Relaxed structures: GaP/In0.0625Al0.1875Ga0.75P on GaP(110)

Each layer is strained to the substrate's lattice, and an alloy is one quasirandom cell.

Bulk In0.0625Al0.1875Ga0.75P, strained in its (110) plane (3 Al, 12 Ga, 1 In and 16 P atoms), relaxed in r2SCAN+rVV10:
32
Lattice="7.6863 0 0 0 10.87 0 0 0 7.7634" pbc="T T T"
In 0.002 0.009 0.968
P 1.922 4.074 0.972
P 5.764 4.073 0.973
Ga 3.844 5.438 0.974
Ga 7.684 5.44 0.975
P 2.015 9.42 0.972
P 5.677 9.422 0.971
Ga 3.846 10.866 0.977
P 3.845 1.357 2.912
Ga 1.941 2.749 2.928
Ga 5.747 2.749 2.928
P 0 6.791 2.913
P 3.843 6.769 2.924
Ga 1.937 8.131 2.928
Ga 5.75 8.131 2.927
P 0 1.443 3.002
Ga 3.844 0.002 4.849
Ga 7.684 0.005 4.844
Ga 3.845 5.442 4.849
Ga 7.684 5.441 4.85
P 1.92 9.507 4.849
P 1.936 4.098 4.854
P 5.751 4.096 4.853
P 5.764 9.505 4.85
P 0.001 1.442 6.691
P 3.844 1.35 6.797
Al 1.941 2.743 6.779
Al 5.747 2.742 6.779
P 3.84 6.766 6.78
P 7.684 6.789 6.793
Al 1.934 8.133 6.776
Ga 5.746 8.129 6.777

A superlattice of the two layers (6 Al, 56 Ga, 2 In and 64 P atoms), relaxed in r2SCAN:
128
Lattice="7.6863 0 0 0 10.87 0 0 0 30.8994" pbc="T T T"
Ga 3.844 0.003 0.945
P 1.923 4.082 0.943
P 5.764 4.08 0.945
Ga 3.845 5.444 0.95
Ga 7.685 5.442 0.942
P 1.921 9.515 0.948
P 5.766 9.514 0.946
Ga 0 0.002 0.967
P 0 1.368 2.877
P 3.844 1.364 2.868
Ga 1.923 2.726 2.87
Ga 5.764 2.726 2.872
P 0 6.799 2.867
P 3.844 6.799 2.872
Ga 1.923 8.158 2.871
Ga 5.765 8.157 2.869
Ga 0 0.006 4.793
Ga 3.843 0.006 4.793
P 1.923 4.082 4.793
P 5.765 4.082 4.794
Ga 0 5.441 4.792
Ga 3.844 5.44 4.792
P 1.922 9.516 4.794
P 5.765 9.516 4.792
P 0 1.366 6.708
P 3.844 1.363 6.718
Ga 1.923 2.724 6.715
Ga 5.764 2.724 6.716
P 0 6.797 6.718
P 3.843 6.797 6.714
Ga 1.922 8.156 6.716
Ga 5.765 8.156 6.715
Ga 0 0.003 8.62
Ga 3.844 0.004 8.642
P 1.923 4.08 8.641
P 5.764 4.08 8.641
Ga 0 5.44 8.644
Ga 3.844 5.442 8.638
P 1.921 9.515 8.638
P 5.766 9.515 8.638
P 0 1.355 10.536
P 3.843 1.356 10.571
Ga 1.921 2.715 10.56
Ga 5.765 2.715 10.56
P 0 6.799 10.569
P 3.843 6.81 10.553
Ga 1.92 8.162 10.566
Ga 5.767 8.163 10.566
Ga 0 0.003 12.455
Ga 3.843 0 12.501
P 1.929 4.087 12.473
P 5.757 4.087 12.473
Ga 0 5.437 12.493
Ga 3.843 5.438 12.459
P 1.921 9.509 12.501
P 5.765 9.509 12.501
P 0 1.444 14.299
P 3.843 1.356 14.432
Ga 1.94 2.747 14.405
Ga 5.746 2.747 14.404
P 3.843 6.75 14.401
P 0 6.783 14.429
Ga 1.939 8.12 14.41
Ga 5.747 8.12 14.411
In 0 0.006 16.337
P 1.921 4.068 16.361
P 5.765 4.069 16.36
Ga 0 5.432 16.365
Ga 3.843 5.427 16.358
P 2.013 9.419 16.358
P 5.673 9.419 16.36
Ga 3.843 10.863 16.363
P 3.843 1.35 18.298
Ga 1.938 2.74 18.312
Ga 5.747 2.74 18.311
P -0.001 6.786 18.3
P 3.843 6.761 18.307
Ga 1.937 8.126 18.311
Ga 5.748 8.125 18.313
P 7.685 1.432 18.38
Ga 7.684 -0.001 20.229
P 1.934 4.09 20.237
P 5.751 4.089 20.235
Ga 3.844 5.434 20.233
Ga 7.684 5.435 20.233
P 1.92 9.502 20.232
P 5.763 9.501 20.233
Ga 3.843 10.866 20.233
P 0 1.432 22.082
P 3.843 1.346 22.175
Al 1.939 2.735 22.161
Al 5.747 2.735 22.161
P 3.839 6.761 22.164
P 7.684 6.785 22.172
Al 1.933 8.129 22.157
Ga 5.746 8.125 22.156
In 0.002 0.009 24.135
P 1.921 4.068 24.115
P 5.765 4.067 24.116
Ga 3.844 5.43 24.12
Ga 7.684 5.434 24.112
P 2.015 9.417 24.115
P 5.676 9.419 24.114
Ga 3.845 10.862 24.116
P 3.845 1.359 26.045
P 0 6.787 26.046
Ga 1.941 2.751 26.076
Ga 5.747 2.751 26.075
P 3.843 6.754 26.075
Ga 1.938 8.124 26.068
Ga 5.748 8.123 26.066
P 0 1.445 26.175
Ga -0.001 0.004 28.021
Ga 3.844 0.001 27.974
P 1.929 4.089 28.007
P 5.758 4.087 28.007
Ga 3.845 5.441 28.016
Ga 7.685 5.441 27.981
P 1.921 9.51 27.977
P 5.766 9.509 27.976
P 0 1.355 29.946
P 3.844 1.355 29.909
Al 1.922 2.714 29.921
Al 5.765 2.714 29.922
P 0.001 6.8 29.911
P 3.843 6.81 29.928
Al 1.92 8.165 29.915
Ga 5.767 8.162 29.914
